Relaxed surfaces of WNiPt (Ama2)

Miller indices refer to the conventional cell with roughly a = 8.8 Å, b = 4.7 Å, c = 8.0 Å. A slab's termination, or an adsorbate's site, needn't be the most stable one. Unless it was free, the lattice is the bulk crystal's, which may come from another functional.

A (100) slab (8 Ni, 8 Pt and 8 W atoms), relaxed in r2SCAN with the first 12 atoms held:
24
Lattice="4.6453 0 0 -2.3058 4.0326 0 0 0 30.1412" pbc="T T F"
Ni 2.275 1.375 11.77
Pt -0.041 2.719 11.77
W -2.3 4.029 11.77
Pt 3.083 0.116 13.971
W 0.826 1.437 13.971
Ni -1.579 2.764 13.971
Ni 2.275 1.375 16.171
Pt -0.041 2.719 16.171
W -2.3 4.029 16.171
Pt 3.769 1.299 18.371
W 1.502 2.602 18.371
Ni -0.843 4.031 18.371
Pt -0.044 2.7 7.338
Ni 2.252 1.312 7.455
W 2.292 3.973 7.476
W 1.5 2.579 9.522
Pt 3.765 1.282 9.593
Ni -0.855 4.003 9.563
W 0.021 0.035 20.621
Ni 2.28 1.41 20.571
Pt -0.021 2.75 20.568
W 0.81 1.429 22.679
Ni -1.55 2.794 22.72
Pt 3.114 0.142 22.794

A (010) slab (20 Ni, 20 Pt and 20 W atoms), relaxed in r2SCAN:
60
Lattice="8.0361 0 0 0 8.8007 0 0 0 25.5297" pbc="T T F"
Pt 5.418 2.2 7.519
Ni 2.724 2.2 7.573
W 8.034 2.2 7.686
Pt 1.382 4.427 8.09
Pt 1.382 8.774 8.09
Ni 6.771 0.017 8.188
W 4.022 0.07 8.218
W 4.022 4.33 8.218
Ni 6.771 4.384 8.188
W 0.027 6.601 8.742
Pt 5.412 6.601 8.672
Ni 2.735 6.601 8.787
Pt 1.414 2.2 9.84
W 4.01 2.2 9.837
Ni 6.767 2.2 9.758
W -0.001 4.415 10.398
Ni 2.745 4.435 10.43
W -0.001 8.786 10.398
Ni 2.745 8.766 10.43
Pt 5.425 4.421 10.462
Pt 5.425 8.78 10.462
W 4.028 6.601 11.006
Pt 1.403 6.601 11.101
Ni 6.79 6.601 11.122
Ni 2.754 2.2 12.097
Pt 5.429 2.2 12.135
W 8.034 2.2 12.116
Pt 1.399 0 12.765
W 4.012 0 12.765
Ni 6.772 0 12.765
Pt 1.399 4.4 12.765
W 4.012 4.4 12.765
Ni 6.772 4.4 12.765
Ni 2.754 6.601 13.433
Pt 5.429 6.601 13.394
W 8.034 6.601 13.413
Pt 1.403 2.2 14.429
Ni 6.79 2.2 14.408
W 4.028 2.2 14.523
W -0.001 0.014 15.132
Ni 2.745 0.034 15.1
Pt 5.425 0.021 15.067
W -0.001 4.386 15.132
Ni 2.745 4.366 15.1
Pt 5.425 4.38 15.067
Pt 1.414 6.601 15.69
W 4.01 6.601 15.693
Ni 6.767 6.601 15.772
Ni 2.735 2.2 16.742
W 0.027 2.2 16.787
Pt 5.412 2.2 16.857
Ni 6.771 4.417 17.342
W 4.022 4.47 17.311
W 4.022 8.731 17.311
Ni 6.771 8.784 17.342
Pt 1.382 0.027 17.44
Pt 1.382 4.373 17.44
W 8.034 6.601 17.844
Ni 2.724 6.601 17.957
Pt 5.418 6.601 18.01

A (001) slab (12 Ni, 12 Pt and 12 W atoms), relaxed in r2SCAN with the first 12 atoms held:
36
Lattice="4.6621 0 0 0 8.8007 0 0 0 25.4643" pbc="T T F"
Pt 2.331 0 11.398
Pt 3.979 2.2 11.388
Pt 2.331 4.4 11.398
Pt 0.683 6.601 11.388
W 0 0 12.805
W 1.657 2.2 12.791
W 0 4.4 12.805
W 3.005 6.601 12.791
Ni 2.331 0 14.076
Ni 3.929 2.2 14.064
Ni 2.331 4.4 14.076
Ni 0.733 6.601 14.064
Pt 0 0 7.445
Pt 0 4.4 7.445
Pt 1.69 2.2 7.46
Pt 2.972 6.601 7.46
W 2.331 0 8.785
W 4.015 2.2 8.759
W 2.331 4.4 8.785
W 0.648 6.601 8.759
Ni 0 0 10.09
Ni 1.61 2.2 10.082
Ni 0 4.4 10.09
Ni 3.052 6.601 10.082
Pt 0 0 15.389
Pt 1.65 2.2 15.374
Pt 0 4.4 15.389
Pt 3.012 6.601 15.374
W 2.331 0 16.835
W 2.331 4.4 16.835
W 3.987 2.2 16.862
W 0.675 6.601 16.862
Ni 0 0 18.006
Ni 1.549 2.2 17.971
Ni 0 4.4 18.006
Ni 3.113 6.601 17.971

A (120) slab (20 Ni, 20 Pt and 20 W atoms), relaxed in r2SCAN with the first 24 atoms held:
60
Lattice="8.0361 0 0 4.018 9.1042 0 0 0 25.025" pbc="T T F"
W 4.011 4.851 10.895
Ni 6.758 4.851 10.895
Pt 9.436 4.851 10.895
Pt 1.41 2.302 11.924
W 4.025 2.299 11.934
Ni 6.77 2.314 11.877
Ni 2.74 0 12.022
Pt 5.418 0 12.022
W 8.029 0 12.022
Pt 5.428 6.802 12.119
W 8.043 6.805 12.11
Ni 10.788 6.79 12.167
Ni 2.74 4.254 13.148
Pt 5.418 4.254 13.148
W 8.029 4.254 13.148
Ni 2.752 1.718 14.13
Pt 5.428 1.705 14.178
W 8.043 1.702 14.187
Pt 5.418 8.507 14.275
W 8.029 8.507 14.275
Ni 10.776 8.507 14.275
W 4.025 6.208 14.363
Ni 6.77 6.193 14.42
Pt 9.446 6.206 14.372
Pt 5.407 1.16 7.48
Ni 6.758 3.432 7.519
Pt 9.442 3.46 7.456
Ni 2.743 1.187 7.599
W 4.01 3.411 7.644
Pt 5.468 8.031 7.638
W 8.048 1.214 7.652
Ni 10.78 8.036 7.749
W 8.055 8.052 7.734
Pt 5.404 5.431 8.518
W 8.044 5.344 8.601
Ni 2.731 5.42 8.626
W 4.03 0.52 9.71
Ni 2.751 2.878 9.657
Pt 5.421 2.867 9.734
W 8.019 2.863 9.694
Pt 1.403 0.548 9.797
Ni 6.766 0.548 9.764
W 4.041 7.337 9.802
Ni 6.775 7.331 9.902
Pt 9.454 7.338 9.865
Pt 9.444 3.666 15.349
W 4.029 3.724 15.439
Ni 6.773 3.676 15.369
W 4.035 1.059 16.409
Ni 6.767 1.107 16.388
W 4.026 7.847 16.429
Pt 1.381 1.063 16.493
W 8.045 5.647 16.536
Ni 6.776 7.912 16.464
Ni 2.706 5.598 16.631
Pt 9.428 7.932 16.566
Pt 5.451 5.66 16.683
Ni 2.749 3.027 17.449
W 8 3.092 17.409
Pt 5.396 2.989 17.535
